Relaxed crystal structures

FeAs2 (Pnnm), relaxed in PBE:
{"group": "Pnnm", "cell": {"a": 5.303, "b": 5.989, "c": 2.886}, "sites": [["Fe", "2a", 0, 0, 0], ["As", "4g", 0.179, 0.361, 0]]}

Fe2NbGa (Fm-3m), relaxed in r2SCAN:
{"group": "Fm-3m", "cell": {"a": 6.004}, "sites": [["Ga", "4a", 0, 0, 0], ["Nb", "4b", 0.5, 0.5, 0.5], ["Fe", "8c", 0.25, 0.25, 0.25]]}

Fe2NbGa (Fm-3m), no spin, relaxed in r2SCAN:
{"group": "Fm-3m", "cell": {"a": 5.87}, "sites": [["Ga", "4a", 0, 0, 0], ["Nb", "4b", 0.5, 0.5, 0.5], ["Fe", "8c", 0.25, 0.25, 0.25]]}

FeSbAs (P2/m), relaxed in r2SCAN:
{"group": "P2/m", "cell": {"a": 5.463, "b": 3.299, "c": 6.234, "beta": 93.11}, "sites": [["Fe", "1a", 0, 0, 0], ["Fe", "1h", 0.5, 0.5, 0.5], ["As", "2m", 0.1857, 0, 0.3637], ["Sb", "2n", 0.7038, 0.5, 0.1434]]}

Fe3Ge4As3 (R-3m), relaxed in r2SCAN:
{"group": "R-3m", "cell": {"a": 11.779, "c": 7.219}, "sites": [["Fe", "18h", 0.1139, 0.8861, 0.2201], ["Ge", "18g", 0.248, 0, 0.5], ["Ge", "6c", 0, 0, 0.3315], ["As", "18h", 0.8913, 0.1087, 0.1135]]}

Fe3Si4As3 (R-3m), relaxed in r2SCAN:
{"group": "R-3m", "cell": {"a": 11.456, "c": 7.068}, "sites": [["Fe", "18h", 0.1144, 0.8856, 0.2245], ["Si", "18g", 0.2447, 0, 0.5], ["Si", "6c", 0, 0, 0.337], ["As", "18h", 0.8917, 0.1083, 0.1168]]}

NbFe4Al5 (Cmmm), relaxed in r2SCAN:
{"group": "Cmmm", "cell": {"a": 4.17, "b": 14.411, "c": 4.17}, "sites": [["Nb", "2a", 0, 0, 0], ["Al", "2c", 0.5, 0, 0.5], ["Fe", "4i", 0, 0.3956, 0], ["Fe", "4j", 0, 0.1039, 0.5], ["Al", "4i", 0, 0.1931, 0], ["Al", "4j", 0, 0.31, 0.5]]}

NbFe4Al5 (P4/nmm), relaxed in r2SCAN:
{"group": "P4/nmm", "origin": 1, "cell": {"a": 4.172, "c": 14.393}, "sites": [["Fe", "2a", 0, 0, 0], ["Nb", "2c", 0, 0.5, 0.1007], ["Al", "2c", 0, 0.5, 0.8968], ["Fe", "4f", 0, 0, 0.2062], ["Al", "2c", 0, 0.5, 0.2948], ["Al", "2c", 0, 0.5, 0.7078], ["Al", "4f", 0, 0, 0.4099], ["Fe", "2c", 0, 0.5, 0.4993]]}

NbFe4Al5 (Amm2), relaxed in PBEsol:
{"group": "Amm2", "cell": {"a": 4.136, "b": 4.136, "c": 14.717}, "sites": [["Al", "2a", 0, 0, -0.0013], ["Al", "2b", 0.5, 0, 0.5], ["Fe", "2b", 0.5, 0, 0.1014], ["Fe", "2a", 0, 0, 0.6013], ["Fe", "2b", 0.5, 0, 0.9061], ["Fe", "2a", 0, 0, 0.4011], ["Nb", "2a", 0, 0, 0.1911], ["Al", "2b", 0.5, 0, 0.6918], ["Al", "2a", 0, 0, 0.8198], ["Al", "2b", 0.5, 0, 0.3201]]}

NbFe4Al5 (C2/m), relaxed in PBEsol:
{"group": "C2/m", "cell": {"a": 14.622, "b": 2.985, "c": 5.852, "beta": 101.53}, "sites": [["Nb", "2a", 0, 0, 0], ["Al", "2c", 0, 0, 0.5], ["Fe", "4i", 0.6034, 0, 0.8039], ["Fe", "4i", 0.6024, 0, 0.2991], ["Al", "4i", 0.1931, 0, 0.0986], ["Al", "4i", 0.1892, 0, 0.5928]]}

NbFe4Al5 (C2/m), relaxed in r2SCAN:
{"group": "C2/m", "cell": {"a": 14.655, "b": 2.983, "c": 5.875, "beta": 101.55}, "sites": [["Nb", "2a", 0, 0, 0], ["Al", "2c", 0, 0, 0.5], ["Fe", "4i", 0.6038, 0, 0.8041], ["Fe", "4i", 0.6028, 0, 0.2993], ["Al", "4i", 0.1936, 0, 0.0991], ["Al", "4i", 0.1895, 0, 0.5928]]}

NbFe2Al7 (Amm2), relaxed in PBEsol:
{"group": "Amm2", "cell": {"a": 4.031, "b": 4.04, "c": 17.22}, "sites": [["Fe", "2a", 0, 0, 0], ["Fe", "2b", 0.5, 0, 0.4917], ["Al", "2b", 0.5, 0, 0.0753], ["Al", "2a", 0, 0, 0.5761], ["Nb", "2a", 0, 0, 0.1966], ["Al", "2b", 0.5, 0, 0.6902], ["Al", "2b", 0.5, 0, 0.3098], ["Al", "2a", 0, 0, 0.8073], ["Al", "2a", 0, 0, 0.4219], ["Al", "2b", 0.5, 0, 0.9187]]}

NbFe4Al5 (C2/m), relaxed in PBEsol:
{"group": "C2/m", "cell": {"a": 16.804, "b": 2.984, "c": 11.748, "beta": 121.6}, "sites": [["Nb", "4i", -0.0006, 0, 0.1313], ["Al", "4i", -0.0004, 0, 0.38], ["Fe", "4i", 0.6022, 0, 0.0775], ["Fe", "4i", 0.6017, 0, 0.3249], ["Fe", "4i", 0.6032, 0, 0.5764], ["Fe", "4i", 0.6048, 0, 0.8303], ["Al", "4i", 0.1943, 0, 0.2724], ["Al", "4i", 0.1946, 0, 0.0232], ["Al", "4i", 0.1882, 0, 0.5161], ["Al", "4i", 0.1874, 0, 0.7622]]}

NbFe3Al6 (P4mm), relaxed in r2SCAN:
{"group": "P4mm", "cell": {"a": 4.133, "c": 15.611}, "sites": [["Nb", "1a", 0, 0, 0], ["Al", "1b", 0.5, 0.5, 0], ["Fe", "2c", 0.5, 0, 0.0956], ["Al", "1a", 0, 0, 0.18], ["Al", "1b", 0.5, 0.5, 0.1756], ["Al", "2c", 0.5, 0, 0.2882], ["Fe", "1a", 0, 0, 0.366], ["Fe", "1b", 0.5, 0.5, 0.373], ["Al", "2c", 0.5, 0, 0.4574], ["Al", "1a", 0, 0, 0.5804], ["Nb", "1b", 0.5, 0.5, 0.589], ["Al", "2c", 0.5, 0, 0.7078], ["Al", "1a", 0, 0, 0.8205], ["Al", "1b", 0.5, 0.5, 0.8245], ["Fe", "2c", 0.5, 0, 0.9031]]}

Nb3Fe8Al9 (P4/mmm), relaxed in r2SCAN:
{"group": "P4/mmm", "cell": {"a": 4.31, "c": 14.596}, "sites": [["Nb", "1a", 0, 0, 0], ["Al", "1c", 0.5, 0.5, 0], ["Fe", "4i", 0, 0.5, 0.1012], ["Nb", "2h", 0.5, 0.5, 0.2002], ["Al", "2g", 0, 0, 0.2014], ["Fe", "4i", 0, 0.5, 0.3069], ["Al", "2h", 0.5, 0.5, 0.3894], ["Al", "2g", 0, 0, 0.3873], ["Al", "2e", 0, 0.5, 0.5]]}

NbFe3Al6 (Pmm2), relaxed in r2SCAN:
{"group": "Pmm2", "cell": {"a": 4.135, "b": 4.137, "c": 15.604}, "sites": [["Nb", "1a", 0, 0, 0], ["Al", "1d", 0.5, 0.5, -0.0003], ["Fe", "1c", 0.5, 0, 0.0968], ["Fe", "1b", 0, 0.5, 0.0931], ["Al", "1a", 0, 0, 0.1809], ["Al", "1d", 0.5, 0.5, 0.1783], ["Nb", "1c", 0.5, 0, 0.3118], ["Al", "1b", 0, 0.5, 0.3019], ["Al", "1a", 0, 0, 0.43], ["Al", "1d", 0.5, 0.5, 0.4301], ["Al", "1c", 0.5, 0, 0.5449], ["Al", "1b", 0, 0.5, 0.544], ["Fe", "1a", 0, 0, 0.6287], ["Fe", "1d", 0.5, 0.5, 0.6277], ["Al", "1c", 0.5, 0, 0.7128], ["Al", "1b", 0, 0.5, 0.7124], ["Al", "1a", 0, 0, 0.8207], ["Al", "1d", 0.5, 0.5, 0.8237], ["Fe", "1c", 0.5, 0, 0.902], ["Fe", "1b", 0, 0.5, 0.9015]]}
